Relaxed structures: Hg0.25Cd0.75Se/MgSe on GaSb(001)

Each layer is strained to the substrate's lattice, and an alloy is one quasirandom cell.

A superlattice of the two layers (Cd17Hg7Mg24Se48), relaxed in r2SCAN:
96
Lattice="8.6394 0 0 0 8.6394 0 0 0 35.4379" pbc="T T T"
Cd 4.325 0 0.768
Cd 4.327 4.32 0.774
Cd 8.632 4.32 0.781
Hg 8.629 8.638 0.757
Se 2.166 0.001 2.306
Se 6.466 0.001 2.327
Se 2.161 4.319 2.3
Se 6.478 4.319 2.32
Hg 2.161 2.162 3.87
Cd 6.482 2.163 3.855
Hg 2.161 6.478 3.867
Cd 6.482 6.478 3.852
Se 4.339 2.16 5.416
Se 8.623 2.16 5.415
Se 4.339 6.48 5.413
Se 8.622 6.48 5.411
Cd 4.324 0 6.947
Cd 8.636 0 6.946
Cd 4.324 4.321 6.945
Cd 8.635 4.321 6.946
Se 2.161 4.339 8.47
Se 6.479 4.32 8.488
Se 2.16 8.625 8.473
Se 6.48 8.638 8.49
Hg 2.163 2.163 10.022
Cd 6.475 2.159 10.019
Cd 2.163 6.482 10.032
Cd 6.474 6.479 10.026
Se 4.335 2.161 11.581
Se 8.625 2.174 11.568
Se 4.32 6.479 11.569
Se 8.637 6.462 11.557
Cd 4.328 4.324 13.113
Cd 8.633 4.323 13.121
Cd 4.323 8.636 13.106
Hg 8.628 8.635 13.113
Se 2.162 4.32 14.64
Se 6.479 4.321 14.661
Se 2.169 8.638 14.651
Se 6.459 8.638 14.674
Hg 2.163 2.162 16.217
Cd 6.481 2.164 16.201
Hg 2.163 6.476 16.218
Cd 6.481 6.475 16.204
Se 4.342 2.161 17.774
Se 8.621 2.161 17.769
Se 4.341 6.478 17.775
Se 8.622 6.478 17.771
Mg 0.002 0 19.162
Mg 4.319 0 19.164
Mg 0.002 4.319 19.164
Mg 4.319 4.319 19.168
Se 2.16 0 20.574
Se 6.481 0 20.577
Se 2.16 4.319 20.577
Se 6.481 4.319 20.579
Mg 2.16 2.159 21.987
Mg 6.48 2.159 21.989
Mg 2.16 6.48 21.987
Mg 6.48 6.48 21.989
Se 0.001 2.159 23.4
Se 4.32 2.159 23.399
Se 0.001 6.48 23.4
Se 4.32 6.48 23.399
Mg 0 0 24.81
Mg 4.32 0 24.81
Mg 0 4.32 24.81
Mg 4.32 4.32 24.81
Se 2.16 0 26.22
Se 6.48 0 26.221
Se 2.16 4.32 26.22
Se 6.48 4.32 26.221
Mg 2.159 2.16 27.63
Mg 6.48 2.16 27.631
Mg 2.159 6.48 27.63
Mg 6.48 6.48 27.631
Se 0 2.159 29.041
Se 4.319 2.159 29.039
Se 0 6.479 29.041
Se 4.319 6.48 29.039
Mg 4.318 0 30.449
Mg 4.318 4.319 30.446
Mg 0 0 30.451
Mg 0 4.319 30.45
Se 2.16 0 31.86
Se 6.478 0 31.856
Se 2.161 4.319 31.858
Se 6.477 4.319 31.854
Mg 2.165 2.16 33.267
Mg 6.473 2.16 33.262
Mg 2.165 6.479 33.265
Mg 6.473 6.48 33.261
Se 8.636 2.182 34.646
Se 8.636 6.456 34.645
Se 4.321 2.161 34.664
Se 4.321 6.479 34.664
